Relaxed structures from a DFT study of an O vacancy near the interface of Si4O5N2 on Si(001)

They can include metastable forms and reference structures, such as a clean host or a free molecule. Learned potentials proposed many of the starting structures, and made any amorphous part.

A periodic cell (H6N22O53Si154, charge +2), relaxed in r2SCAN:
235
Lattice="11.5491 0 0 0 11.5491 0 -0.5436 -0.5228 28.8671" pbc="T T T"
O 10.924 7.281 0.146
O 0.385 11.326 0.316
O 3.3 11.297 0.353
Si 2.228 3.479 0.542
Si 10.287 11.412 0.479
Si 9.301 3.853 0.571
O 5.126 5.988 0.574
Si 4.574 7.509 0.639
Si 4.946 11.228 0.625
Si 5.186 3.242 0.74
Si 9.476 7.426 0.972
Si 2.271 7.561 0.984
Si 1.834 11.32 1.123
Si 9.554 1.784 1.809
O 5.549 8.035 1.841
Si 9.535 9.558 1.948
Si 5.444 5.187 2.005
Si 1.806 5.474 1.969
Si 5.494 1.452 2.119
Si 1.837 1.817 2.218
Si 9.369 5.515 2.238
Si 5.527 9.621 2.3
Si 1.805 9.373 2.38
Si 7.583 1.706 3.257
Si 11.353 1.851 3.395
Si 11.415 5.528 3.394
Si 7.369 5.577 3.4
Si 7.611 9.63 3.392
Si 3.633 5.522 3.481
Si 11.32 9.445 3.5
Si 3.701 1.707 3.605
Si 3.669 9.536 3.738
Si 7.492 3.636 4.734
Si 7.486 7.583 4.699
Si 7.579 -0.083 4.817
Si 11.36 7.473 4.795
Si 11.362 11.433 4.782
Si 3.691 3.664 4.913
Si 11.376 3.693 4.857
Si 3.691 7.474 4.869
Si 3.642 11.425 5.044
Si 9.403 7.514 6.118
Si 9.472 -0.113 6.189
Si 1.742 3.669 6.233
Si 5.638 3.658 6.21
Si 9.413 3.69 6.157
Si 1.73 7.521 6.179
Si 5.632 7.541 6.179
Si 1.665 11.428 6.25
Si 5.655 11.417 6.219
Si 9.42 5.619 7.534
Si 1.715 9.462 7.534
Si 5.613 9.47 7.549
Si 9.445 9.464 7.497
Si 1.723 1.772 7.615
Si 5.62 1.759 7.595
Si 9.453 1.786 7.569
Si 1.741 5.616 7.576
Si 5.638 5.614 7.55
Si 3.677 1.75 8.926
Si 7.534 1.756 8.94
Si 3.694 5.631 8.916
Si 7.531 5.628 8.941
Si 11.35 5.63 8.923
Si 3.651 9.492 8.875
Si 7.537 9.484 8.902
Si 11.353 9.482 8.896
Si 11.36 1.775 8.957
Si -0.172 -0.165 10.306
Si 3.66 -0.168 10.289
Si 7.526 -0.162 10.313
Si -0.174 3.694 10.29
Si 3.679 3.678 10.262
Si 7.52 3.682 10.271
Si -0.171 7.584 10.268
Si 3.661 7.591 10.256
Si 7.531 7.578 10.274
Si 9.436 3.646 11.617
Si 1.766 3.665 11.642
Si 5.598 3.691 11.631
Si 9.462 7.613 11.628
Si 5.587 7.664 11.615
Si 1.759 -0.166 11.692
Si 5.57 -0.157 11.666
Si 9.457 -0.153 11.678
Si 1.747 7.569 11.659
Si 9.484 5.618 12.838
Si 5.533 5.699 12.852
Si 5.564 1.767 13.02
Si 1.755 5.598 12.963
Si 1.746 1.761 13.062
Si 9.447 1.761 13.054
Si 1.808 9.47 13.086
Si 5.617 9.53 13.113
Si 9.45 9.502 13.075
Si 7.522 5.782 14.054
Si -0.215 5.448 14.263
Si 3.689 5.687 14.321
Si 7.486 1.73 14.395
Si 3.672 1.822 14.449
Si -0.153 9.432 14.41
Si -0.184 1.716 14.457
Si 3.716 9.477 14.54
Si 7.557 9.641 14.525
Si 7.324 3.866 15.293
Si -0.117 7.375 15.536
Si 7.534 7.563 15.591
Si -0.174 -0.229 15.823
Si 3.738 -0.085 15.836
Si -0.258 3.625 15.847
Si 3.61 3.82 15.754
Si 3.737 7.491 15.883
Si 7.62 -0.001 16.079
Si 9.059 3.871 16.776
Si 5.623 4.461 16.815
Si 9.493 7.105 16.798
H 1.722 1.681 17.047
Si 5.786 6.819 16.96
Si 1.686 6.902 16.954
Si 1.752 0.182 17.057
Si 1.711 4.384 17.098
Si 5.574 -0.017 17.355
N 9.287 5.446 17.415
Si 9.694 -0.03 17.506
O 8.293 2.779 17.803
O 1.365 7.883 18.236
O 5.35 10.127 18.227
O 6.036 3.971 18.356
N 9.782 7.65 18.434
O 10.25 1.135 18.545
N 5.642 1.358 18.479
O 6.298 7.003 18.507
O 9.491 10.243 18.482
Si 6.892 2.616 18.644
O 2.002 3.711 18.57
Si 9.701 6.018 18.961
Si 1.85 -0.04 19.403
O 11.137 5.446 19.449
Si 9.405 8.952 19.46
O 3.411 8.679 19.574
Si 4.425 9.95 19.581
N 3.562 -0.091 19.661
Si 1.802 8.394 19.707
Si 4.535 1.332 19.861
Si 7.14 7.081 19.898
N 1.049 1.5 19.971
N 7.811 8.68 20.035
Si 10.87 1.34 20.057
O 7.392 2.345 20.146
Si 1.929 3.05 20.062
N 8.478 5.93 20.124
N 1.187 10.008 20.09
N 3.481 2.539 20.626
O 1.353 7.111 20.678
O 7.549 -0.28 20.817
Si 0.442 5.713 20.815
O 10.386 9.054 20.804
O 5.417 9.708 20.83
O 10.604 0.017 20.937
O 10.141 2.528 20.89
H 6.135 6.85 20.935
O 1.319 4.309 20.984
Si 7.021 9.762 21.088
Si -0.087 10.229 21.234
Si 7.044 1.202 21.273
N 5.366 1.181 21.412
Si 9.008 5.658 21.733
N 10.741 5.891 22.014
H 2.92 0.558 22.196
Si 3.886 1.66 22.157
O 8.618 4.172 22.234
Si 9.253 2.691 22.263
O 8.008 1.663 22.481
O 8.098 6.714 22.555
O 7.32 9.292 22.623
O 0.586 10.463 22.712
Si 7.227 7.831 23.32
O 5.642 7.435 23.363
O 10.188 2.458 23.55
O 3.939 2.167 23.714
H 1.225 4.717 23.685
Si 10.967 6.188 23.698
O 10.821 7.774 24.056
Si 1.018 10.963 24.235
H 7.1 4.39 24.297
N 0.859 5.458 24.27
O 3.226 8.099 24.332
O 9.661 5.559 24.445
O 2.458 0.138 24.554
O -0.022 0.55 24.706
Si 4.702 7.506 24.677
Si 10.418 1.683 24.942
N 7.833 7.756 24.923
Si 3.546 1.273 25.079
N 7.124 4.958 25.133
N 0.896 9.508 25.143
Si 8.393 6.095 25.298
Si 10.916 8.776 25.336
O 4.599 6.015 25.36
O 9.778 9.919 25.44
Si 2.195 8.483 25.546
O 4.853 0.407 25.556
O 9.125 0.936 25.575
N 5.368 8.61 25.821
Si 1.368 5.502 25.915
O 10.886 2.812 25.986
Si 7.048 8.826 26.037
N 7.242 10.55 26.03
Si 5.746 5.127 26.126
O 1.84 7.028 26.192
Si 8.872 11.024 26.223
O 2.456 4.329 26.262
Si 5.927 -0.069 26.69
N 5.133 3.626 26.728
O 10.905 7.91 26.703
O 2.946 9.339 26.687
Si 3.434 3.13 26.808
N 8.886 6.148 26.926
N 0.039 5.244 27.001
Si 4.452 9.082 27.173
Si -0.408 3.621 27.342
O 6.549 1.267 27.373
O 6.3 5.996 27.4
Si 10.48 6.505 27.401
O 7.444 8.363 27.553
O 9.223 11.03 27.82
Si 6.118 2.753 27.893
Si 7.629 6.772 27.921
N 5.095 10.518 27.9
O 0.711 2.758 28.128
O 4.404 7.873 28.231
O 9.946 3.651 28.406
O 7.462 3.463 28.451
H 1.212 7.309 28.5
N 3.204 2.85 28.586

A periodic cell (H6N22O53Si154, charge +1, net moment 1 μB), relaxed in r2SCAN:
235
Lattice="11.5491 0 0 0 11.5491 0 -0.5436 -0.5228 28.8671" pbc="T T T"
N 3.745 3.635 0.028
O 10.901 7.277 0.174
O 0.415 11.34 0.315
Si 4.302 7.544 0.351
O 3.336 11.284 0.378
Si 10.319 11.422 0.51
Si 9.333 3.842 0.555
Si 4.986 11.22 0.623
Si 2.168 3.594 0.743
Si 5.236 3.405 0.919
Si 9.469 7.471 1.017
Si 2.118 7.659 1.029
Si 1.861 11.351 1.143
O 5.457 7.733 1.539
Si 9.593 1.79 1.816
Si 9.572 9.577 1.982
Si 1.756 5.569 2.052
Si 5.547 9.35 2.14
Si 5.527 1.479 2.153
Si 9.419 5.515 2.22
Si 1.854 1.822 2.26
Si 5.575 5.212 2.415
Si 1.788 9.448 2.434
Si 7.624 1.67 3.277
Si 7.589 9.505 3.341
Si 11.367 1.844 3.433
Si 11.402 5.569 3.48
Si 3.724 1.687 3.639
Si 3.599 5.582 3.56
Si 7.542 5.56 3.579
Si 11.321 9.458 3.565
Si 3.743 9.448 3.673
Si 7.542 3.546 4.807
Si 7.546 7.579 4.799
Si 7.56 11.377 4.772
Si 11.363 11.441 4.814
Si 3.727 3.64 4.929
Si 11.394 3.687 4.878
Si 3.7 7.493 4.943
Si 11.36 7.5 4.858
Si 3.693 11.355 4.994
Si 5.662 3.643 6.244
Si 9.457 3.659 6.217
Si 1.733 7.516 6.233
Si 5.655 7.522 6.229
Si 9.443 7.514 6.213
Si 1.711 11.388 6.222
Si 5.671 11.382 6.218
Si 9.456 11.391 6.182
Si 1.761 3.665 6.251
Si 1.76 1.735 7.593
Si 5.635 1.722 7.599
Si 9.453 1.732 7.582
Si 1.758 5.601 7.604
Si 5.663 5.593 7.586
Si 9.436 5.594 7.583
Si 1.724 9.463 7.557
Si 5.631 9.458 7.576
Si 9.459 9.465 7.551
Si -0.162 1.731 8.944
Si 3.693 1.721 8.93
Si 3.709 5.606 8.939
Si 3.661 9.474 8.889
Si 7.547 9.469 8.935
Si 11.376 9.471 8.928
Si 7.541 1.73 8.957
Si 7.546 5.603 8.979
Si 11.372 5.599 8.954
Si -0.156 -0.183 10.331
Si 7.53 -0.181 10.34
Si 3.694 3.646 10.27
Si -0.162 3.65 10.293
Si 7.527 3.651 10.291
Si -0.16 7.564 10.286
Si 3.671 7.574 10.268
Si 7.54 7.561 10.299
Si 3.67 11.357 10.3
Si 1.78 3.628 11.641
Si 9.449 3.615 11.619
Si 5.603 3.661 11.64
Si 5.59 7.642 11.624
Si 9.474 7.588 11.638
Si 1.777 -0.191 11.705
Si 5.572 -0.179 11.678
Si 9.466 -0.172 11.692
Si 1.758 7.539 11.667
Si 9.488 5.591 12.839
Si 5.539 5.674 12.853
Si 5.567 1.741 13.028
Si 1.761 5.562 12.964
Si 1.756 1.736 13.072
Si 9.45 1.742 13.064
Si 1.812 9.441 13.092
Si 5.621 9.505 13.123
Si 9.457 9.477 13.081
Si 7.52 5.756 14.039
Si -0.21 5.42 14.247
Si 3.697 5.655 14.314
Si -0.178 1.693 14.444
Si 7.485 1.71 14.386
Si 3.681 1.796 14.448
Si -0.147 9.404 14.406
Si 3.719 9.444 14.538
Si 7.563 9.61 14.52
Si 7.33 3.845 15.287
Si -0.128 7.345 15.526
Si 7.526 7.53 15.586
Si -0.18 -0.25 15.811
Si 3.74 -0.116 15.825
Si -0.265 3.6 15.832
Si 3.612 3.792 15.754
Si 3.732 7.458 15.877
Si 7.625 -0.026 16.056
Si 9.068 3.844 16.75
Si 5.624 4.433 16.801
Si 9.479 7.061 16.768
Si 1.68 6.868 16.927
Si 1.749 0.171 17.024
H 1.735 1.67 17.023
Si 5.777 6.785 16.951
Si 1.695 4.367 17.055
Si 5.588 -0.055 17.314
N 9.28 5.411 17.419
Si 9.68 -0.04 17.469
O 8.305 2.742 17.774
O 1.365 7.829 18.229
O 5.368 10.101 18.217
O 6.047 3.947 18.346
N 5.659 1.336 18.422
N 9.751 7.624 18.4
O 9.459 10.232 18.447
O 10.243 1.121 18.518
O 1.954 3.713 18.542
O 6.272 6.957 18.511
Si 6.906 2.592 18.606
Si 9.687 6.002 18.951
Si 1.839 -0.054 19.357
Si 9.362 8.929 19.398
O 11.118 5.444 19.468
N 3.557 -0.105 19.604
O 3.41 8.664 19.563
Si 4.423 9.937 19.554
Si 1.801 8.37 19.683
Si 4.54 1.32 19.774
N 1.038 1.486 19.95
Si 7.123 7.061 19.89
Si 10.86 1.323 20.027
Si 1.913 3.04 20.019
N 7.777 8.667 20
N 1.174 9.986 20.036
O 7.408 2.326 20.112
N 8.478 5.932 20.139
N 3.484 2.537 20.533
O 1.35 7.102 20.683
O 10.351 9.005 20.733
O 7.551 -0.294 20.799
Si 0.439 5.702 20.819
O 5.401 9.708 20.822
O 10.581 -0.016 20.88
O 10.145 2.499 20.897
H 6.137 6.837 20.948
O 1.323 4.298 20.971
Si 7.008 9.753 21.059
Si -0.134 10.179 21.139
Si 7.044 1.192 21.236
N 5.361 1.168 21.334
Si 9.012 5.651 21.742
H 2.878 0.551 22.03
Si 3.863 1.632 22.036
N 10.751 5.876 22.044
O 8.631 4.162 22.242
Si 9.257 2.674 22.269
O 7.999 1.654 22.46
O 8.101 6.691 22.596
O 7.329 9.286 22.594
O 0.477 10.332 22.637
Si 7.233 7.842 23.318
O 5.642 7.46 23.367
O 3.908 2.064 23.611
O 10.187 2.463 23.569
H 1.453 5.019 23.707
Si 10.956 6.193 23.727
O 10.725 7.779 24.055
Si 0.994 10.862 24.092
O 2.546 -0.188 24.204
N 0.871 5.542 24.35
O 3.21 8.097 24.327
H 7.063 4.449 24.355
O 9.668 5.555 24.506
O 0.107 0.569 24.588
Si 4.707 7.575 24.68
Si 3.498 1.004 24.833
Si 10.552 1.691 24.934
N 7.821 7.803 24.933
N 0.839 9.482 25.088
N 7.131 5.004 25.198
Si 8.399 6.148 25.326
Si 10.869 8.774 25.331
O 4.878 0.359 25.43
O 4.624 6.104 25.404
Si 2.179 8.551 25.519
O 9.765 9.943 25.453
O 9.279 0.97 25.637
N 5.37 8.715 25.795
O -0.43 2.789 25.972
Si 1.351 5.626 26.002
Si 7.054 8.92 26.029
N 7.269 10.653 26.026
Si 5.78 5.254 26.19
O 1.856 7.147 26.289
Si 8.912 11.072 26.257
O 2.461 4.514 26.464
O 2.935 9.563 26.521
Si 5.93 0.036 26.642
O 10.883 7.929 26.712
N 5.095 3.838 26.899
N -0.002 5.286 27.018
N 8.854 6.22 26.961
Si 4.407 9.28 27.082
O 6.472 1.423 27.288
Si -0.36 3.627 27.344
Si 10.449 6.535 27.43
O 6.285 6.158 27.463
Si 3.566 4.239 27.621
O 7.46 8.483 27.553
N 5.088 10.658 27.857
O 9.229 11.037 27.856
Si 6.063 2.849 27.96
Si 7.636 6.903 27.96
O 9.866 3.565 28.247
O 4.222 8.161 28.203
O 0.728 2.882 28.273
O 3.823 5.606 28.466
O 7.419 3.502 28.553
H 1.018 7.382 28.559

A periodic cell (H6N22O53Si154), relaxed in r2SCAN:
235
Lattice="11.5491 0 0 0 11.5491 0 -0.5436 -0.5228 28.8671" pbc="T T T"
N 3.746 3.655 0.036
O 10.904 7.295 0.183
O 0.414 11.35 0.321
Si 4.323 7.556 0.351
O 3.334 11.294 0.378
Si 10.319 11.435 0.512
Si 9.331 3.857 0.558
Si 4.988 11.238 0.611
Si 2.174 3.609 0.749
Si 5.239 3.398 0.918
Si 9.47 7.482 1.023
Si 2.139 7.659 1.04
Si 1.864 11.361 1.144
O 5.481 7.791 1.52
Si 9.592 1.802 1.82
Si 9.573 9.589 1.988
Si 5.519 1.478 2.146
Si 1.771 5.576 2.068
Si 5.552 9.39 2.123
Si 9.419 5.526 2.227
Si 1.858 1.831 2.263
Si 5.589 5.183 2.397
Si 1.794 9.456 2.434
Si 7.617 1.683 3.278
Si 7.586 9.522 3.342
Si 11.37 1.852 3.435
Si 11.407 5.573 3.481
Si 3.728 1.698 3.643
Si 3.627 5.571 3.558
Si 7.534 5.554 3.576
Si 11.327 9.465 3.566
Si 3.753 9.463 3.668
Si 7.551 3.56 4.812
Si 7.546 7.581 4.787
Si 7.564 11.39 4.774
Si 11.366 11.448 4.817
Si 3.721 3.653 4.935
Si 11.397 3.692 4.886
Si 3.709 7.496 4.926
Si 11.363 7.504 4.859
Si 3.694 11.365 4.997
Si 5.664 3.649 6.241
Si 9.46 3.654 6.224
Si 1.744 7.517 6.226
Si 5.659 7.529 6.224
Si 9.442 7.517 6.208
Si 1.714 11.393 6.228
Si 5.673 11.39 6.22
Si 9.459 11.397 6.186
Si 1.763 3.66 6.259
Si 1.756 1.735 7.605
Si 5.638 1.731 7.6
Si 9.462 1.734 7.594
Si 1.761 5.604 7.603
Si 5.665 5.599 7.583
Si 9.439 5.596 7.581
Si 1.728 9.463 7.556
Si 5.635 9.463 7.575
Si 9.461 9.467 7.551
Si 3.696 1.726 8.933
Si 3.712 5.612 8.939
Si 3.665 9.478 8.891
Si 7.55 9.474 8.937
Si 11.38 9.472 8.929
Si -0.159 1.728 8.959
Si 7.544 1.734 8.961
Si 7.549 5.608 8.978
Si 11.375 5.604 8.954
Si -0.153 -0.185 10.341
Si 3.673 -0.188 10.304
Si 7.532 -0.177 10.344
Si -0.158 3.655 10.297
Si 3.697 3.652 10.272
Si 7.53 3.657 10.293
Si -0.157 7.567 10.29
Si 3.673 7.579 10.272
Si 7.543 7.565 10.302
Si 1.783 3.634 11.645
Si 9.452 3.62 11.623
Si 5.606 3.666 11.644
Si 5.593 7.646 11.628
Si 9.477 7.593 11.643
Si 1.781 -0.189 11.712
Si 5.575 -0.175 11.684
Si 9.468 -0.17 11.7
Si 1.761 7.544 11.672
Si 9.491 5.595 12.845
Si 5.542 5.678 12.858
Si 5.57 1.746 13.034
Si 1.764 5.567 12.97
Si 1.759 1.74 13.077
Si 9.452 1.746 13.069
Si 1.815 9.445 13.1
Si 5.624 9.509 13.13
Si 9.458 9.48 13.09
Si 7.523 5.76 14.045
Si -0.207 5.425 14.254
Si 3.7 5.659 14.321
Si 7.488 1.716 14.392
Si -0.145 9.409 14.414
Si -0.176 1.698 14.451
Si 3.683 1.801 14.455
Si 3.722 9.449 14.547
Si 7.565 9.616 14.53
Si 7.333 3.85 15.295
Si -0.125 7.35 15.534
Si 7.529 7.534 15.593
Si -0.177 -0.243 15.819
Si 3.741 -0.11 15.835
Si -0.263 3.604 15.842
Si 3.614 3.797 15.762
Si 3.736 7.462 15.885
Si 7.625 -0.019 16.067
Si 9.069 3.849 16.761
Si 5.627 4.437 16.808
Si 9.483 7.066 16.776
Si 1.683 6.872 16.937
Si 1.751 0.176 17.036
H 1.737 1.675 17.029
Si 5.781 6.789 16.958
Si 1.698 4.368 17.069
Si 5.587 -0.045 17.329
N 9.284 5.416 17.428
Si 9.684 -0.031 17.477
O 8.302 2.747 17.781
O 1.369 7.836 18.236
O 5.37 10.105 18.221
N 5.657 1.342 18.437
O 6.05 3.953 18.353
N 9.756 7.631 18.406
O 9.465 10.237 18.45
O 10.245 1.131 18.524
O 6.279 6.964 18.515
Si 6.904 2.595 18.619
O 1.958 3.715 18.554
Si 9.691 6.01 18.961
Si 1.844 -0.048 19.372
Si 9.368 8.937 19.407
O 11.123 5.453 19.477
N 3.561 -0.102 19.607
O 3.413 8.668 19.567
Si 4.425 9.942 19.562
Si 1.804 8.376 19.693
Si 4.538 1.327 19.802
Si 7.127 7.07 19.898
Si 10.863 1.329 20.036
N 1.04 1.49 19.958
Si 1.923 3.042 20.036
N 7.782 8.676 20.004
N 1.175 9.991 20.042
O 7.412 2.331 20.121
N 8.481 5.941 20.145
N 3.488 2.539 20.55
O 1.353 7.107 20.688
O 10.356 9.011 20.738
O 7.555 -0.286 20.801
Si 0.442 5.707 20.832
O 5.407 9.71 20.825
O 10.578 -0.014 20.876
O 10.149 2.505 20.907
O 1.322 4.301 20.979
H 6.136 6.847 20.95
Si 7.013 9.762 21.067
Si 7.045 1.198 21.249
Si -0.129 10.187 21.153
N 5.367 1.171 21.348
Si 9.012 5.661 21.752
H 2.899 0.541 22.03
Si 3.869 1.633 22.085
N 10.75 5.884 22.051
O 8.627 4.169 22.238
Si 9.259 2.685 22.279
O 8.007 1.658 22.467
O 8.099 6.707 22.592
O 7.337 9.296 22.598
O 0.48 10.345 22.642
Si 7.234 7.854 23.327
O 5.644 7.473 23.369
O 3.899 2.101 23.626
O 10.184 2.491 23.582
Si 10.957 6.2 23.737
H 1.32 4.838 23.771
O 10.739 7.781 24.075
Si 1.016 10.895 24.098
O 2.547 -0.149 24.2
N 0.874 5.543 24.345
O 3.214 8.112 24.321
H 7.065 4.449 24.377
O 9.656 5.565 24.498
O 0.077 0.573 24.578
Si 4.708 7.589 24.684
Si 10.55 1.706 24.945
N 7.823 7.815 24.938
Si 3.423 1.108 24.959
N 0.838 9.506 25.085
N 7.131 5.019 25.209
Si 8.399 6.161 25.334
Si 10.876 8.797 25.342
O 4.882 0.361 25.389
O 4.627 6.119 25.407
Si 2.179 8.575 25.506
O 9.762 9.958 25.457
O 9.272 0.99 25.648
N 5.372 8.725 25.799
O -0.437 2.809 25.981
Si 1.352 5.64 26.001
Si 7.053 8.939 26.034
N 7.268 10.666 26.023
Si 5.779 5.271 26.201
Si 8.905 -0.462 26.259
O 1.835 7.168 26.264
O 2.458 4.533 26.465
O 2.932 9.579 26.513
Si 5.909 0.061 26.605
O 10.88 7.957 26.727
N 5.101 3.858 26.911
N 0 5.305 27.025
N 8.86 6.238 26.966
Si 4.403 9.303 27.076
O 6.475 1.434 27.273
Si -0.358 3.647 27.352
Si 10.454 6.556 27.438
O 6.289 6.182 27.466
Si 3.564 4.246 27.617
O 7.467 8.502 27.557
N 5.088 10.678 27.848
O 9.23 -0.499 27.859
Si 6.061 2.85 27.957
Si 7.64 6.923 27.964
O 4.201 8.181 28.193
O 0.722 2.902 28.289
O 9.865 3.587 28.253
O 3.814 5.631 28.441
O 7.418 3.506 28.555
H 1.037 7.372 28.569

A periodic cell (H6N22O53Si154, charge +2), relaxed in r2SCAN:
235
Lattice="11.5491 0 0 0 11.5491 0 -0.5436 -0.5228 28.8671" pbc="T T T"
N 3.745 3.631 0.036
O 10.899 7.278 0.184
O 0.414 11.342 0.317
Si 4.293 7.545 0.378
O 3.33 11.284 0.38
Si 10.32 11.426 0.531
Si 9.337 3.846 0.572
Si 4.972 11.215 0.672
Si 2.165 3.592 0.755
Si 5.23 3.404 0.944
Si 9.469 7.473 1.037
Si 2.109 7.656 1.049
Si 1.856 11.351 1.156
O 5.461 7.749 1.543
Si 9.59 1.793 1.829
Si 9.569 9.581 1.996
Si 1.75 5.565 2.064
Si 5.523 1.479 2.174
Si 9.418 5.517 2.235
Si 5.542 9.351 2.168
Si 1.849 1.822 2.271
Si 5.57 5.203 2.444
Si 1.782 9.45 2.448
Si 7.623 1.673 3.292
Si 11.364 1.848 3.446
Si 7.587 9.511 3.356
Si 11.399 5.571 3.494
Si 3.591 5.585 3.573
Si 7.54 5.563 3.593
Si 11.317 9.463 3.579
Si 3.717 1.69 3.654
Si 3.734 9.45 3.69
Si 7.538 3.549 4.82
Si 7.543 7.583 4.81
Si 7.558 11.381 4.786
Si 11.358 11.446 4.825
Si 3.725 3.644 4.942
Si 11.39 3.69 4.891
Si 11.357 7.503 4.869
Si 3.695 7.495 4.957
Si 3.688 11.359 5.008
Si 9.454 3.664 6.228
Si 1.728 7.521 6.245
Si 5.652 7.526 6.238
Si 9.44 7.518 6.222
Si 1.705 11.394 6.233
Si 5.667 11.388 6.227
Si 9.453 11.397 6.193
Si 5.659 3.648 6.255
Si 1.757 3.671 6.261
Si 1.757 1.741 7.602
Si 5.631 1.728 7.608
Si 9.449 1.738 7.591
Si 1.754 5.606 7.613
Si 5.66 5.599 7.594
Si 9.433 5.6 7.591
Si 1.719 9.469 7.565
Si 5.627 9.463 7.583
Si 9.456 9.47 7.559
Si 3.689 1.728 8.936
Si 3.705 5.612 8.945
Si 3.657 9.481 8.894
Si 7.543 9.476 8.939
Si 11.372 9.477 8.934
Si -0.165 1.74 8.951
Si 7.537 1.737 8.963
Si 7.543 5.609 8.985
Si 11.368 5.605 8.96
Si -0.16 -0.176 10.335
Si 3.666 -0.185 10.303
Si 7.526 -0.175 10.342
Si -0.166 3.657 10.299
Si 3.691 3.653 10.274
Si 7.524 3.658 10.295
Si -0.163 7.571 10.289
Si 3.667 7.582 10.271
Si 7.536 7.569 10.302
Si 1.776 3.636 11.644
Si 9.445 3.623 11.623
Si 5.599 3.67 11.642
Si 9.471 7.597 11.638
Si 5.587 7.651 11.624
Si 1.774 -0.183 11.706
Si 5.568 -0.171 11.679
Si 9.462 -0.164 11.693
Si 1.755 7.547 11.668
Si 9.482 5.601 12.838
Si 5.535 5.684 12.851
Si 5.564 1.748 13.027
Si 1.758 5.572 12.964
Si 1.753 1.743 13.072
Si 9.445 1.749 13.064
Si 1.807 9.449 13.091
Si 5.618 9.513 13.121
Si 9.454 9.485 13.079
Si 7.515 5.766 14.038
Si -0.215 5.435 14.241
Si 3.695 5.665 14.311
Si -0.183 1.702 14.441
Si 7.481 1.72 14.384
Si 3.679 1.806 14.445
Si -0.151 9.414 14.404
Si 3.715 9.449 14.533
Si 7.561 9.615 14.515
Si 7.325 3.855 15.284
Si -0.134 7.359 15.524
Si 7.519 7.539 15.587
Si 3.61 3.802 15.749
Si -0.185 -0.24 15.81
Si 3.741 -0.11 15.816
Si -0.27 3.613 15.819
Si 3.729 7.468 15.874
Si 7.629 -0.023 16.047
Si 9.069 3.859 16.738
Si 5.619 4.445 16.796
Si 9.473 7.072 16.763
Si 1.676 6.882 16.918
Si 1.75 0.185 17.012
H 1.739 1.684 17.03
Si 1.685 4.386 17.03
Si 5.771 6.795 16.951
Si 5.593 -0.058 17.295
N 9.273 5.422 17.419
Si 9.676 -0.032 17.466
O 8.313 2.753 17.769
O 1.366 7.834 18.233
O 5.364 10.117 18.23
O 6.043 3.955 18.345
N 5.668 1.343 18.405
N 9.74 7.636 18.401
O 10.24 1.127 18.524
O 1.93 3.733 18.525
O 6.261 6.967 18.517
O 9.449 10.25 18.459
Si 6.913 2.607 18.588
Si 9.677 6.014 18.949
Si 1.831 -0.04 19.34
Si 9.349 8.939 19.395
O 11.108 5.458 19.473
N 3.55 -0.086 19.624
O 3.405 8.681 19.579
Si 4.418 9.95 19.561
Si 4.545 1.33 19.729
Si 1.798 8.379 19.681
Si 7.113 7.068 19.891
Si 10.854 1.337 20.026
N 1.035 1.502 19.953
Si 1.885 3.066 19.992
N 7.767 8.677 20.008
N 1.169 10.001 20.034
O 7.408 2.339 20.1
N 8.472 5.943 20.145
N 3.48 2.574 20.493
O 1.345 7.119 20.693
O 10.338 9.018 20.735
O 7.54 -0.282 20.809
Si 0.431 5.718 20.817
O 5.39 9.737 20.842
O 10.582 0.004 20.897
O 10.139 2.512 20.899
O 1.322 4.314 20.965
H 6.134 6.847 20.957
Si 7.001 9.761 21.065
Si -0.145 10.188 21.122
Si 7.053 1.212 21.221
N 5.359 1.203 21.32
Si 9.012 5.666 21.743
Si 3.868 1.707 21.953
H 2.864 0.639 22.065
N 10.751 5.89 22.051
Si 9.256 2.69 22.27
O 8.635 4.178 22.257
O 7.986 1.677 22.459
O 8.104 6.701 22.609
O 7.318 9.3 22.606
O 0.477 10.335 22.633
Si 7.234 7.851 23.325
O 5.64 7.472 23.379
O 3.985 2.038 23.612
O 10.186 2.454 23.567
H 1.595 5.351 23.694
Si 10.952 6.206 23.733
O 10.704 7.798 24.042
Si 0.928 10.835 24.098
O 2.53 -0.198 24.239
O 3.209 8.104 24.34
H 7.062 4.468 24.351
N 0.872 5.568 24.37
Si 3.759 0.728 24.494
O 9.68 5.563 24.528
O 0.135 0.587 24.599
Si 4.71 7.577 24.693
Si 10.55 1.704 24.939
N 7.821 7.809 24.942
N 0.835 9.473 25.1
N 7.131 5.009 25.203
Si 8.401 6.15 25.339
Si 10.855 8.76 25.338
O 4.624 6.106 25.41
O 4.864 0.376 25.522
Si 2.183 8.547 25.544
O 9.773 9.949 25.46
O 9.287 0.964 25.636
N 5.366 8.732 25.803
O -0.425 2.79 25.977
Si 1.351 5.633 26.025
Si 7.054 8.911 26.045
N 7.273 10.655 26.046
Si 5.782 5.255 26.202
Si 8.925 -0.476 26.276
O 1.88 7.15 26.323
O 2.466 4.517 26.478
O 2.946 9.594 26.508
Si 5.983 0.011 26.75
O 10.886 7.915 26.71
N 5.092 3.836 26.908
N -0.006 5.283 27.022
N 8.849 6.223 26.973
Si 4.403 9.276 27.105
O 6.472 1.432 27.314
Si -0.357 3.625 27.357
Si 10.444 6.529 27.445
O 6.282 6.164 27.467
Si 3.568 4.248 27.646
O 7.454 8.483 27.567
N 5.09 10.646 27.893
O 9.227 11.041 27.868
Si 6.062 2.869 27.993
Si 7.634 6.901 27.982
O 4.188 8.153 28.202
O 0.739 2.877 28.27
O 9.87 3.56 28.256
O 3.832 5.61 28.485
O 7.427 3.518 28.556
H 1.02 7.376 28.574
